Relaxed structures from a DFT study of the Ru vacancy at the prismatic ⟨a⟩ edge dislocation in Ru (P63/mmc)

They can include metastable forms and reference structures, such as a clean host or a free molecule. Learned potentials proposed many of the starting structures, and made any amorphous part.

The defect in the dipole's cell (Ru647), relaxed in PBEsol with the first 426 atoms held:
647
Lattice="36.5623 0 0 1.2785 27.9945 0 0 0 8.4954" pbc="T T T"
Ru 19.19 1.385 0.001
Ru 33.139 1.44 0.001
Ru 16.396 1.511 0.001
Ru 13.59 1.647 0.001
Ru 35.95 1.571 0.001
Ru 2.203 1.706 0.001
Ru 5.069 1.844 0.001
Ru 10.767 1.772 0.001
Ru 7.897 1.909 0.001
Ru 26.142 3.534 0.001
Ru 20.654 3.629 0.001
Ru 23.401 3.554 0.001
Ru 28.887 3.576 0.001
Ru 17.89 3.741 0.001
Ru 31.65 3.666 0.001
Ru 34.426 3.784 0.001
Ru 0.657 3.914 0.001
Ru 15.121 3.865 0.001
Ru 12.313 3.998 0.001
Ru 3.474 4.056 0.001
Ru 9.509 4.143 0.001
Ru 6.395 4.243 0.001
Ru 22.066 5.915 0.001
Ru 24.777 5.869 0.001
Ru 27.488 5.876 0.001
Ru 30.207 5.932 0.001
Ru 19.352 6 0.001
Ru 32.933 6.026 0.001
Ru 16.627 6.112 0.001
Ru 35.669 6.143 0.001
Ru 13.882 6.231 0.001
Ru 1.887 6.271 0.001
Ru 4.671 6.44 0
Ru 8.126 6.424 0.002
Ru 11.076 6.373 0.001
Ru 23.445 8.224 0.001
Ru 26.122 8.202 0.002
Ru 28.802 8.229 0.001
Ru 20.774 8.295 0.001
Ru 31.477 8.304 0.001
Ru 18.115 8.397 0.001
Ru 34.137 8.417 0.001
Ru 15.479 8.521 0.001
Ru 36.764 8.554 0.001
Ru 2.775 8.739 0.001
Ru 12.884 8.674 0.001
Ru 5.314 8.927 0
Ru 10.343 8.872 0.001
Ru 7.816 8.973 0
Ru 22.142 10.601 0.001
Ru 19.509 10.702 0.001
Ru 32.725 10.705 0.001
Ru 16.89 10.828 0.001
Ru 35.343 10.842 0.001
Ru 1.378 11.002 0.001
Ru 14.286 10.968 0.001
Ru 11.699 11.111 0
Ru 3.963 11.15 0
Ru 9.12 11.232 0
Ru 6.54 11.268 0
Ru 18.256 13.143 0.001
Ru 15.657 13.281 0.001
Ru 36.562 13.297 0.001
Ru 2.6 13.446 0.001
Ru 13.059 13.422 0.001
Ru 10.453 13.534 0
Ru 5.211 13.555 0
Ru 7.834 13.588 0
Ru 17.01 15.596 0.001
Ru 1.245 15.732 0.001
Ru 14.404 15.726 0.001
Ru 3.868 15.844 0.001
Ru 11.784 15.834 0.001
Ru 6.508 15.903 0
Ru 9.151 15.898 0
Ru 15.769 18.034 0.001
Ru 2.503 18.141 0.001
Ru 13.133 18.141 0.001
Ru 5.159 18.216 0.001
Ru 7.822 18.243 0
Ru 10.483 18.217 0.001
Ru 14.523 20.439 0.001
Ru 3.776 20.514 0.001
Ru 11.845 20.524 0.001
Ru 6.469 20.566 0.001
Ru 9.158 20.57 0.001
Ru 15.982 22.708 0.001
Ru 2.343 22.786 0.001
Ru 13.249 22.813 0.001
Ru 5.077 22.868 0.001
Ru 7.804 22.904 0.001
Ru 10.526 22.884 0.001
Ru 17.467 24.945 0.001
Ru 37.432 25.022 0.001
Ru 3.651 25.136 0.001
Ru 14.694 25.067 0.001
Ru 6.417 25.216 0.001
Ru 9.171 25.229 0.001
Ru 11.925 25.176 0.001
Ru 18.981 27.157 0.001
Ru 35.924 27.229 0.001
Ru 16.175 27.292 0.001
Ru 2.173 27.36 0.001
Ru 13.38 27.418 0.001
Ru 4.981 27.483 0.001
Ru 10.567 27.534 0.001
Ru 7.786 27.562 0.001
Ru 17.763 0.703 2.125
Ru 14.957 0.839 2.125
Ru 34.579 0.771 2.125
Ru 0.827 0.902 2.125
Ru 3.659 1.037 2.125
Ru 12.157 0.965 2.125
Ru 6.496 1.134 2.125
Ru 9.307 1.102 2.125
Ru 22.014 2.82 2.125
Ru 24.768 2.768 2.125
Ru 27.522 2.782 2.125
Ru 19.245 2.928 2.125
Ru 30.288 2.863 2.125
Ru 16.472 3.05 2.125
Ru 33.07 2.978 2.125
Ru 35.86 3.106 2.125
Ru 2.108 3.243 2.125
Ru 13.678 3.187 2.125
Ru 10.872 3.315 2.124
Ru 4.968 3.399 2.125
Ru 7.934 3.515 2.124
Ru 23.413 5.112 2.125
Ru 26.134 5.093 2.125
Ru 28.861 5.13 2.125
Ru 20.689 5.183 2.125
Ru 31.595 5.213 2.125
Ru 17.957 5.288 2.125
Ru 34.339 5.323 2.125
Ru 0.541 5.446 2.125
Ru 15.217 5.404 2.125
Ru 12.43 5.527 2.125
Ru 3.346 5.568 2.125
Ru 6.318 5.638 2.125
Ru 9.603 5.611 2.124
Ru 24.779 7.427 2.125
Ru 27.469 7.432 2.125
Ru 22.092 7.472 2.125
Ru 30.161 7.484 2.125
Ru 19.414 7.556 2.125
Ru 32.845 7.577 2.125
Ru 16.748 7.666 2.125
Ru 35.508 7.695 2.125
Ru 1.57 7.84 2.125
Ru 14.112 7.795 2.125
Ru 4.108 8.04 2.125
Ru 6.596 8.019 2.122
Ru 11.534 7.96 2.124
Ru 9.025 8.075 2.125
Ru 23.453 9.779 2.125
Ru 20.803 9.855 2.125
Ru 31.433 9.858 2.125
Ru 18.169 9.961 2.125
Ru 34.069 9.974 2.125
Ru 15.552 10.085 2.125
Ru 36.681 10.11 2.125
Ru 12.957 10.219 2.124
Ru 2.706 10.267 2.124
Ru 5.28 10.43 2.124
Ru 10.38 10.374 2.124
Ru 7.823 10.495 2.124
Ru 19.533 12.269 2.125
Ru 16.926 12.399 2.125
Ru 35.298 12.409 2.125
Ru 14.328 12.541 2.125
Ru 1.331 12.571 2.125
Ru 3.927 12.704 2.124
Ru 11.735 12.678 2.124
Ru 6.529 12.803 2.124
Ru 9.135 12.777 2.124
Ru 15.679 14.852 2.125
Ru 2.579 14.997 2.124
Ru 13.073 14.981 2.124
Ru 5.198 15.096 2.124
Ru 7.83 15.126 2.124
Ru 10.457 15.081 2.124
Ru 17.046 17.167 2.125
Ru 1.212 17.295 2.125
Ru 14.427 17.294 2.125
Ru 3.847 17.399 2.124
Ru 11.796 17.395 2.124
Ru 6.497 17.454 2.124
Ru 9.149 17.451 2.124
Ru 15.822 19.598 2.125
Ru 2.46 19.695 2.125
Ru 13.163 19.7 2.124
Ru 5.136 19.769 2.124
Ru 7.815 19.795 2.124
Ru 10.493 19.772 2.124
Ru 14.585 21.995 2.125
Ru 3.73 22.066 2.125
Ru 6.45 22.121 2.124
Ru 9.16 22.127 2.124
Ru 11.872 22.081 2.124
Ru 2.289 24.333 2.125
Ru 16.049 24.255 2.125
Ru 5.052 24.422 2.124
Ru 10.537 24.442 2.125
Ru 13.284 24.367 2.125
Ru 7.796 24.463 2.124
Ru 17.544 26.485 2.125
Ru 14.748 26.611 2.125
Ru 37.363 26.559 2.125
Ru 3.606 26.682 2.125
Ru 11.949 26.733 2.125
Ru 6.4 26.777 2.125
Ru 9.174 26.795 2.124
Ru 19.19 1.385 4.249
Ru 33.139 1.44 4.249
Ru 16.396 1.511 4.249
Ru 13.59 1.647 4.249
Ru 35.95 1.571 4.249
Ru 2.203 1.706 4.249
Ru 5.069 1.844 4.248
Ru 10.767 1.772 4.249
Ru 7.897 1.909 4.248
Ru 26.142 3.534 4.249
Ru 20.654 3.629 4.249
Ru 23.401 3.554 4.249
Ru 28.887 3.576 4.249
Ru 17.89 3.741 4.249
Ru 31.65 3.666 4.249
Ru 34.426 3.784 4.249
Ru 0.657 3.914 4.249
Ru 15.121 3.864 4.249
Ru 12.313 3.998 4.249
Ru 3.474 4.056 4.248
Ru 9.509 4.143 4.249
Ru 6.395 4.243 4.249
Ru 22.066 5.915 4.249
Ru 24.777 5.869 4.249
Ru 27.488 5.876 4.249
Ru 30.207 5.932 4.249
Ru 19.352 6 4.249
Ru 32.933 6.026 4.249
Ru 16.627 6.112 4.249
Ru 35.669 6.143 4.249
Ru 13.882 6.231 4.248
Ru 1.887 6.271 4.248
Ru 4.671 6.439 4.248
Ru 8.126 6.424 4.25
Ru 11.076 6.373 4.249
Ru 23.445 8.224 4.249
Ru 26.122 8.202 4.249
Ru 28.802 8.229 4.249
Ru 20.774 8.295 4.249
Ru 31.477 8.304 4.249
Ru 18.115 8.397 4.249
Ru 34.137 8.417 4.249
Ru 15.479 8.521 4.249
Ru 36.764 8.554 4.249
Ru 2.775 8.739 4.248
Ru 12.884 8.674 4.248
Ru 5.314 8.927 4.248
Ru 10.343 8.872 4.249
Ru 7.816 8.973 4.247
Ru 22.142 10.601 4.249
Ru 19.509 10.702 4.249
Ru 32.725 10.705 4.249
Ru 16.89 10.828 4.249
Ru 35.343 10.842 4.249
Ru 1.378 11.002 4.248
Ru 14.286 10.968 4.249
Ru 11.699 11.111 4.248
Ru 3.963 11.15 4.248
Ru 9.12 11.232 4.248
Ru 6.54 11.268 4.248
Ru 18.256 13.143 4.249
Ru 15.657 13.281 4.249
Ru 36.562 13.297 4.249
Ru 2.6 13.446 4.248
Ru 13.059 13.422 4.248
Ru 10.453 13.534 4.248
Ru 5.211 13.555 4.248
Ru 7.834 13.588 4.248
Ru 17.01 15.596 4.249
Ru 1.245 15.732 4.248
Ru 14.404 15.726 4.248
Ru 3.868 15.844 4.248
Ru 11.784 15.834 4.248
Ru 6.508 15.903 4.248
Ru 9.151 15.898 4.248
Ru 15.769 18.034 4.249
Ru 2.503 18.141 4.248
Ru 13.133 18.141 4.248
Ru 5.159 18.216 4.248
Ru 7.822 18.243 4.248
Ru 10.483 18.217 4.248
Ru 14.523 20.439 4.248
Ru 3.776 20.514 4.248
Ru 11.845 20.524 4.248
Ru 6.469 20.566 4.248
Ru 9.158 20.57 4.248
Ru 15.982 22.708 4.249
Ru 2.343 22.786 4.249
Ru 13.249 22.813 4.248
Ru 5.077 22.868 4.248
Ru 7.804 22.904 4.248
Ru 10.526 22.884 4.248
Ru 17.467 24.945 4.249
Ru 37.432 25.022 4.249
Ru 3.651 25.136 4.249
Ru 14.694 25.067 4.249
Ru 6.417 25.216 4.248
Ru 9.171 25.229 4.248
Ru 11.925 25.176 4.248
Ru 18.981 27.157 4.249
Ru 35.924 27.229 4.249
Ru 16.175 27.292 4.249
Ru 2.173 27.36 4.249
Ru 13.38 27.418 4.249
Ru 4.981 27.483 4.249
Ru 10.567 27.534 4.248
Ru 7.786 27.562 4.248
Ru 17.763 0.703 6.373
Ru 14.957 0.839 6.372
Ru 34.579 0.771 6.373
Ru 0.827 0.902 6.372
Ru 3.659 1.037 6.372
Ru 12.157 0.965 6.373
Ru 6.496 1.134 6.372
Ru 9.307 1.102 6.372
Ru 22.014 2.82 6.373
Ru 24.768 2.768 6.373
Ru 27.522 2.782 6.373
Ru 19.245 2.928 6.373
Ru 30.288 2.863 6.373
Ru 16.472 3.05 6.373
Ru 33.07 2.978 6.373
Ru 35.86 3.106 6.372
Ru 2.108 3.243 6.372
Ru 13.678 3.187 6.373
Ru 10.872 3.315 6.372
Ru 4.968 3.399 6.372
Ru 7.934 3.515 6.372
Ru 23.413 5.112 6.373
Ru 26.134 5.093 6.373
Ru 28.861 5.13 6.373
Ru 20.689 5.183 6.373
Ru 31.595 5.213 6.373
Ru 17.957 5.288 6.373
Ru 34.339 5.323 6.372
Ru 0.541 5.446 6.372
Ru 15.217 5.404 6.373
Ru 12.43 5.527 6.373
Ru 3.346 5.568 6.373
Ru 6.318 5.638 6.373
Ru 9.602 5.611 6.372
Ru 24.779 7.427 6.373
Ru 27.469 7.432 6.373
Ru 22.092 7.472 6.373
Ru 30.161 7.484 6.373
Ru 19.414 7.556 6.373
Ru 32.845 7.577 6.372
Ru 16.748 7.666 6.373
Ru 35.508 7.695 6.373
Ru 1.57 7.84 6.373
Ru 14.112 7.795 6.372
Ru 4.108 8.04 6.372
Ru 6.596 8.019 6.37
Ru 11.534 7.96 6.372
Ru 9.025 8.075 6.372
Ru 23.453 9.779 6.373
Ru 20.803 9.855 6.373
Ru 31.433 9.858 6.373
Ru 18.169 9.961 6.373
Ru 34.069 9.974 6.373
Ru 15.552 10.085 6.372
Ru 36.681 10.11 6.372
Ru 12.957 10.219 6.372
Ru 2.706 10.267 6.372
Ru 5.28 10.43 6.371
Ru 10.38 10.374 6.372
Ru 7.823 10.495 6.371
Ru 19.533 12.269 6.373
Ru 16.926 12.399 6.372
Ru 35.298 12.409 6.372
Ru 14.328 12.541 6.372
Ru 1.331 12.571 6.372
Ru 3.927 12.704 6.372
Ru 11.735 12.678 6.372
Ru 6.529 12.803 6.371
Ru 9.135 12.777 6.371
Ru 15.679 14.852 6.372
Ru 2.579 14.997 6.372
Ru 13.073 14.981 6.372
Ru 5.198 15.096 6.371
Ru 7.83 15.126 6.372
Ru 10.457 15.081 6.371
Ru 17.046 17.167 6.372
Ru 1.212 17.295 6.372
Ru 14.427 17.294 6.372
Ru 3.847 17.399 6.372
Ru 11.796 17.395 6.372
Ru 6.497 17.454 6.372
Ru 9.149 17.451 6.372
Ru 15.822 19.598 6.372
Ru 2.46 19.695 6.372
Ru 13.163 19.7 6.372
Ru 5.136 19.769 6.372
Ru 7.815 19.795 6.372
Ru 10.493 19.772 6.372
Ru 14.585 21.995 6.372
Ru 3.73 22.066 6.372
Ru 6.45 22.121 6.372
Ru 9.16 22.127 6.372
Ru 11.872 22.081 6.372
Ru 2.289 24.333 6.372
Ru 16.049 24.255 6.372
Ru 5.052 24.422 6.372
Ru 10.537 24.442 6.372
Ru 13.284 24.367 6.372
Ru 7.796 24.463 6.372
Ru 17.544 26.485 6.372
Ru 14.748 26.611 6.372
Ru 37.363 26.559 6.372
Ru 3.606 26.682 6.372
Ru 11.949 26.733 6.372
Ru 6.4 26.777 6.372
Ru 9.174 26.795 6.372
Ru 24.764 1.198 0.001
Ru 27.536 1.214 0.001
Ru 21.99 1.262 0.001
Ru 30.323 1.307 0.001
Ru 24.786 10.546 0.001
Ru 27.44 10.542 0.001
Ru 30.09 10.598 0.001
Ru 23.48 12.918 0.002
Ru 26.105 12.866 0.001
Ru 28.742 12.893 0.002
Ru 20.866 13.024 0.001
Ru 31.358 12.998 0.001
Ru 33.963 13.143 0.001
Ru 24.817 15.242 0.002
Ru 27.411 15.169 0.002
Ru 22.216 15.337 0.002
Ru 30.002 15.308 0.002
Ru 32.599 15.439 0.001
Ru 19.619 15.47 0.001
Ru 35.196 15.597 0.001
Ru 26.151 17.508 0.002
Ru 28.646 17.55 0.002
Ru 23.596 17.647 0.002
Ru 31.208 17.732 0.001
Ru 21.011 17.784 0.002
Ru 18.401 17.913 0.001
Ru 33.8 17.89 0.001
Ru 36.42 18.027 0.001
Ru 25.179 19.945 0.002
Ru 29.63 19.985 0.001
Ru 22.546 20.081 0.001
Ru 19.87 20.21 0.001
Ru 32.27 20.173 0.001
Ru 17.204 20.328 0.001
Ru 34.962 20.307 0.001
Ru 1.082 20.422 0.001
Ru 27.526 22.104 0.001
Ru 24.316 22.358 0.002
Ru 30.579 22.409 0.001
Ru 21.508 22.466 0.001
Ru 33.375 22.543 0.001
Ru 18.722 22.589 0.001
Ru 36.154 22.675 0.001
Ru 26.005 24.471 0.002
Ru 28.883 24.52 0.001
Ru 23.057 24.686 0.001
Ru 31.829 24.749 0.001
Ru 20.26 24.811 0.001
Ru 34.627 24.888 0.001
Ru 27.434 26.849 0.001
Ru 24.633 26.881 0.001
Ru 30.252 26.925 0.001
Ru 21.78 27.031 0.001
Ru 33.105 27.092 0.001
Ru 26.151 0.428 2.125
Ru 23.37 0.459 2.124
Ru 28.945 0.498 2.122
Ru 20.56 0.579 2.124
Ru 31.761 0.635 2.124
Ru 26.114 9.754 2.125
Ru 28.779 9.78 2.125
Ru 24.784 12.098 2.125
Ru 27.43 12.091 2.126
Ru 22.153 12.167 2.125
Ru 30.071 12.15 2.125
Ru 32.692 12.268 2.125
Ru 26.105 14.403 2.128
Ru 28.729 14.433 2.129
Ru 23.491 14.47 2.124
Ru 20.886 14.585 2.125
Ru 31.334 14.553 2.124
Ru 18.286 14.721 2.124
Ru 33.934 14.706 2.125
Ru 36.532 14.862 2.124
Ru 27.405 16.697 2.126
Ru 24.832 16.775 2.122
Ru 29.975 16.848 2.123
Ru 22.259 16.903 2.123
Ru 19.666 17.04 2.124
Ru 32.552 17.003 2.124
Ru 35.15 17.162 2.125
Ru 26.191 19.02 2.149
Ru 28.582 19.068 2.143
Ru 23.657 19.157 2.121
Ru 21.104 19.344 2.113
Ru 31.129 19.264 2.118
Ru 18.482 19.478 2.121
Ru 33.704 19.454 2.116
Ru 36.348 19.585 2.122
Ru 22.853 21.64 2.127
Ru 25.745 21.551 2.125
Ru 29.232 21.554 2.115
Ru 32.031 21.725 2.126
Ru 20.055 21.768 2.124
Ru 17.311 21.881 2.124
Ru 34.821 21.856 2.124
Ru 1 21.972 2.124
Ru 27.483 23.686 2.093
Ru 24.428 23.864 2.121
Ru 30.445 23.932 2.12
Ru 21.621 24.004 2.125
Ru 18.816 24.131 2.124
Ru 33.269 24.082 2.127
Ru 36.07 24.215 2.124
Ru 26.042 26.082 2.126
Ru 28.843 26.123 2.121
Ru 23.164 26.225 2.125
Ru 31.726 26.283 2.124
Ru 20.347 26.351 2.125
Ru 34.545 26.426 2.125
Ru 24.764 1.2 4.249
Ru 27.538 1.216 4.249
Ru 21.991 1.263 4.249
Ru 30.323 1.308 4.249
Ru 24.786 10.545 4.249
Ru 27.44 10.542 4.249
Ru 30.09 10.597 4.249
Ru 23.479 12.918 4.249
Ru 26.105 12.865 4.249
Ru 28.741 12.893 4.249
Ru 20.865 13.023 4.249
Ru 31.358 12.999 4.249
Ru 33.964 13.142 4.249
Ru 24.805 15.228 4.249
Ru 27.41 15.179 4.25
Ru 22.209 15.329 4.249
Ru 30.013 15.295 4.249
Ru 32.604 15.431 4.249
Ru 19.615 15.465 4.249
Ru 35.198 15.594 4.249
Ru 26.13 17.494 4.25
Ru 28.659 17.55 4.249
Ru 23.577 17.643 4.249
Ru 31.224 17.734 4.249
Ru 20.999 17.79 4.249
Ru 18.395 17.914 4.249
Ru 33.809 17.896 4.249
Ru 36.425 18.028 4.249
Ru 24.941 19.916 4.248
Ru 29.826 19.958 4.248
Ru 22.436 20.055 4.249
Ru 19.847 20.203 4.249
Ru 32.352 20.161 4.249
Ru 17.201 20.327 4.249
Ru 34.978 20.303 4.249
Ru 1.084 20.421 4.249
Ru 24.31 22.38 4.249
Ru 27.55 22.355 4.248
Ru 30.577 22.425 4.249
Ru 21.5 22.473 4.248
Ru 33.384 22.55 4.249
Ru 18.718 22.589 4.249
Ru 36.157 22.676 4.249
Ru 25.997 24.483 4.25
Ru 28.925 24.565 4.248
Ru 23.06 24.688 4.249
Ru 20.255 24.812 4.248
Ru 31.82 24.75 4.249
Ru 34.634 24.891 4.249
Ru 24.625 26.894 4.249
Ru 27.438 26.856 4.249
Ru 30.261 26.942 4.249
Ru 21.779 27.032 4.249
Ru 33.105 27.093 4.249
Ru 27.364 20.007 4.253
Ru 26.151 0.428 6.373
Ru 23.37 0.459 6.374
Ru 28.945 0.498 6.375
Ru 20.56 0.579 6.373
Ru 31.761 0.635 6.373
Ru 26.114 9.754 6.373
Ru 28.779 9.78 6.373
Ru 24.784 12.098 6.373
Ru 27.43 12.091 6.373
Ru 22.153 12.168 6.373
Ru 30.071 12.15 6.373
Ru 32.692 12.268 6.373
Ru 26.105 14.403 6.371
Ru 28.729 14.432 6.37
Ru 23.491 14.47 6.374
Ru 20.886 14.585 6.373
Ru 31.334 14.552 6.374
Ru 18.286 14.721 6.374
Ru 33.933 14.706 6.373
Ru 36.532 14.862 6.373
Ru 27.406 16.698 6.373
Ru 24.832 16.775 6.377
Ru 29.974 16.848 6.375
Ru 22.258 16.903 6.375
Ru 19.666 17.04 6.373
Ru 32.552 17.003 6.374
Ru 35.15 17.163 6.373
Ru 26.189 19.02 6.352
Ru 28.582 19.066 6.355
Ru 23.657 19.156 6.377
Ru 21.104 19.344 6.385
Ru 31.128 19.264 6.38
Ru 18.481 19.478 6.376
Ru 33.704 19.454 6.382
Ru 36.348 19.585 6.375
Ru 22.853 21.64 6.37
Ru 25.747 21.551 6.372
Ru 29.233 21.554 6.383
Ru 32.031 21.725 6.372
Ru 20.056 21.768 6.374
Ru 17.312 21.881 6.373
Ru 34.821 21.856 6.373
Ru 1 21.972 6.373
Ru 27.484 23.685 6.404
Ru 24.427 23.864 6.376
Ru 30.444 23.932 6.378
Ru 21.621 24.004 6.373
Ru 18.817 24.131 6.373
Ru 33.269 24.082 6.371
Ru 36.07 24.215 6.373
Ru 26.042 26.082 6.372
Ru 28.843 26.123 6.377
Ru 23.164 26.224 6.372
Ru 31.726 26.283 6.374
Ru 20.347 26.351 6.372
Ru 34.545 26.426 6.372
